AgCr2BiCl8 (I422)

AgCr2BiCl8 was modelled from AgCu2BiF8 (I422; itself a constructed crystal) by replacing Cu by Cr, then replacing F by Cl.

Structure relaxed by HSE06 in our DFT code. Also run on that structure: local-orbital PBEsol+U (SIESTA; U = 4 eV on Cr 3d). Relaxed separately: r2SCAN (our DFT code).

Computing times, on virtual CPUs of a shared AMD EPYC server
Method | k-points | One run
HSE06 (our DFT code) | 3×3×3 | 1.7 min on 2 CPUs
r2SCAN (our DFT code) | 5×5×5 | 2.8 min on 1 CPU
PBEsol+U (SIESTA) | 5×5×5 | not given
r2SCAN+rVV10 (our DFT code) | 5×5×5 | 81 s on 2 CPUs
PBEsol+DMFT (w2dynamics) | 6×6×6 | not given
One run is the wall time to compute the 12-atom cell from scratch, at fixed geometry with those k-points, plus any analysis of its bands, orbitals and charges, which differs between methods. Semilocal runs correct the energies, forces and stresses of HSE06 (our DFT code) for a coarse k-mesh, and a single run's time leaves them out. DMFT's k-points and times are for primitive cells, which can have fewer atoms, and one run covers its bands and all the iterations of its loop.

Spin-orbit coupling is left out of the properties listed below, though the crystal holds Bi. Bulk AgCr2BiCl8 was computed with parallel spins. At its relaxed geometry under PBEsol, the lower of two antiparallel starts ends about 25 meV per magnetic atom lower, so the moment, gap and stability given are not the ground state's.

The crystal is tetragonal (I422). Its primitive cell in extended XYZ format, in Å:
12
Lattice="-3.3681 3.3681 6.3468 3.3681 -3.3681 6.3468 3.3681 3.3681 -6.3468" pbc="T T T"
Cl 1.174 2.12 7.867
Cl 1.248 4.542 1.521
Cl 2.194 1.248 1.521
Cl 2.12 -1.174 7.867
Cl 4.542 1.248 -1.521
Cl 1.248 2.194 -1.521
Cl -1.174 2.12 4.826
Cl 2.12 1.174 4.826
Cr 0 3.368 3.173
Cr 3.368 0 3.173
Ag 0 0 0
Bi 0 0 6.347

At 0 K, HSE06 finds a vibration that is very soft or unstable, though r2SCAN finds no imaginary vibration at the zone centre.

Property | Method and value
Band gap (eV) | HSE06 gives 3.22, r2SCAN gives 1.45, PBEsol+U gives 2.11
Formation energy (eV/atom) | HSE06 gives −1.109, r2SCAN gives −1.137
Spin moment per atom (μB) | HSE06 gives 0.67, r2SCAN gives 0.67, PBEsol+U gives 0.67
Volume per atom (Å³) | HSE06 gives 24.00, r2SCAN gives 23.61
Harmonic-mean electron mass (m_e) | r2SCAN gives 1.410, PBEsol+U gives 1.601

Dynamical mean-field theory (PBEsol+DMFT in w2dynamics; U = 5.7 eV and J = 0.7 eV on Cr d; a static U of 4 eV on Cl p) describes the paramagnet at 600 K. Such results depend on U and J, and a gap is typically 0.6 eV off. The paramagnet is an insulator, whose states are 39% Cr d just below the gap and 66% just above. It has a gap of about 2.6 eV and unscreened d moments of up to 4.0 μB.